Relaxed surfaces of Sr2IrO4 (I41/acd)

Miller indices refer to the conventional cell with roughly a = 5.5 Å, c = 25.9 Å. A slab's termination, or an adsorbate's site, needn't be the most stable one. Unless it was free, the lattice is the bulk crystal's, which may come from another functional.

A (001) slab (4 Ir, 16 O and 8 Sr atoms), relaxed in RPBE:
28
Lattice="5.5643 0 0 0 5.5643 0 0 0 26.2012" pbc="T T F"
O 0 1.391 7.702
O 2.782 4.173 7.702
Sr 2.782 1.391 7.85
Sr 0 4.173 7.85
O 1.738 0.347 9.778
Ir 0 1.391 9.779
O 3.826 2.435 9.778
O 1.044 3.129 9.778
Ir 2.782 4.173 9.779
O 4.52 5.217 9.778
Sr 2.782 1.391 11.77
Sr 0 4.173 11.77
O 0 1.391 11.894
O 2.782 4.173 11.894
O 2.782 1.391 14.307
O 0 4.173 14.307
Sr 0 1.391 14.432
Sr 2.782 4.173 14.432
O 4.52 0.347 16.423
Ir 2.782 1.391 16.422
O 1.044 2.435 16.423
O 3.826 3.129 16.423
Ir 0 4.173 16.422
O 1.738 5.217 16.423
Sr 0 1.391 18.351
Sr 2.782 4.173 18.351
O 2.782 1.391 18.499
O 0 4.173 18.499

A (001) slab with O added as an adsorbate (4 Ir, 17 O and 8 Sr atoms), relaxed in RPBE with the first 18 atoms held:
29
Lattice="5.5643 0 0 0 5.5643 0 0 0 26.2012" pbc="T T F"
O 0 1.391 6.452
O 2.782 4.173 6.452
Sr 2.782 1.391 6.6
Sr 0 4.173 6.6
O 1.738 0.347 8.528
Ir 0 1.391 8.529
O 3.826 2.435 8.528
O 1.044 3.129 8.528
Ir 2.782 4.173 8.529
O 4.52 5.217 8.528
Sr 2.782 1.391 10.52
Sr 0 4.173 10.52
O 0 1.391 10.644
O 2.782 4.173 10.644
O 2.782 1.391 13.057
O 0 4.173 13.057
Sr 0 1.391 13.182
Sr 2.782 4.173 13.182
Ir 2.76 1.396 15.129
O 1.731 5.212 15.107
O 4.509 0.363 15.189
O 1.028 2.45 15.156
O 3.822 3.139 15.234
Ir 5.562 4.194 15.178
O 2.536 1.184 17.223
Sr 5.499 1.472 17.177
O 0.056 4.23 17.197
Sr 2.759 4.191 17.188
O 3.307 1.996 18.243

A (001) slab with Cl added as an adsorbate (1 Cl, 4 Ir, 16 O and 8 Sr atoms), relaxed in RPBE with the first 18 atoms held:
29
Lattice="5.5643 0 0 0 5.5643 0 0 0 26.2012" pbc="T T F"
O 0 1.391 6.452
O 2.782 4.173 6.452
Sr 2.782 1.391 6.6
Sr 0 4.173 6.6
O 1.738 0.347 8.528
Ir 0 1.391 8.529
O 3.826 2.435 8.528
O 1.044 3.129 8.528
Ir 2.782 4.173 8.529
O 4.52 5.217 8.528
Sr 2.782 1.391 10.52
Sr 0 4.173 10.52
O 0 1.391 10.644
O 2.782 4.173 10.644
O 2.782 1.391 13.057
O 0 4.173 13.057
Sr 0 1.391 13.182
Sr 2.782 4.173 13.182
O 3.833 3.122 15.06
O 4.55 0.337 15.178
Ir 2.811 1.384 15.178
O 1.054 2.405 15.178
Ir 0.006 4.144 15.178
O 1.751 5.203 15.269
O 2.902 1.511 17.13
O 5.443 4.052 17.13
Sr 0.099 1.29 17.364
Sr 2.814 4.139 17.37
Cl 1.459 5.494 19.543

A (001) slab with Cl added as an adsorbate (1 Cl, 4 Ir, 16 O and 8 Sr atoms), relaxed in RPBE with the first 18 atoms held:
29
Lattice="5.5643 0 0 0 5.5643 0 0 0 26.2012" pbc="T T F"
O 0 1.391 6.452
O 2.782 4.173 6.452
Sr 2.782 1.391 6.6
Sr 0 4.173 6.6
O 1.738 0.347 8.528
Ir 0 1.391 8.529
O 3.826 2.435 8.528
O 1.044 3.129 8.528
Ir 2.782 4.173 8.529
O 4.52 5.217 8.528
Sr 2.782 1.391 10.52
Sr 0 4.173 10.52
O 0 1.391 10.644
O 2.782 4.173 10.644
O 2.782 1.391 13.057
O 0 4.173 13.057
Sr 0 1.391 13.182
Sr 2.782 4.173 13.182
O 4.516 0.343 15.15
Ir 2.782 1.391 15.18
O 1.048 2.439 15.15
O 3.812 3.143 15.186
Ir 0 4.173 15.18
O 1.752 5.203 15.186
O 2.782 1.391 17.149
O 0 4.173 17.149
Sr 0 1.391 17.317
Sr 2.782 4.173 17.372
Cl 0 1.391 19.989
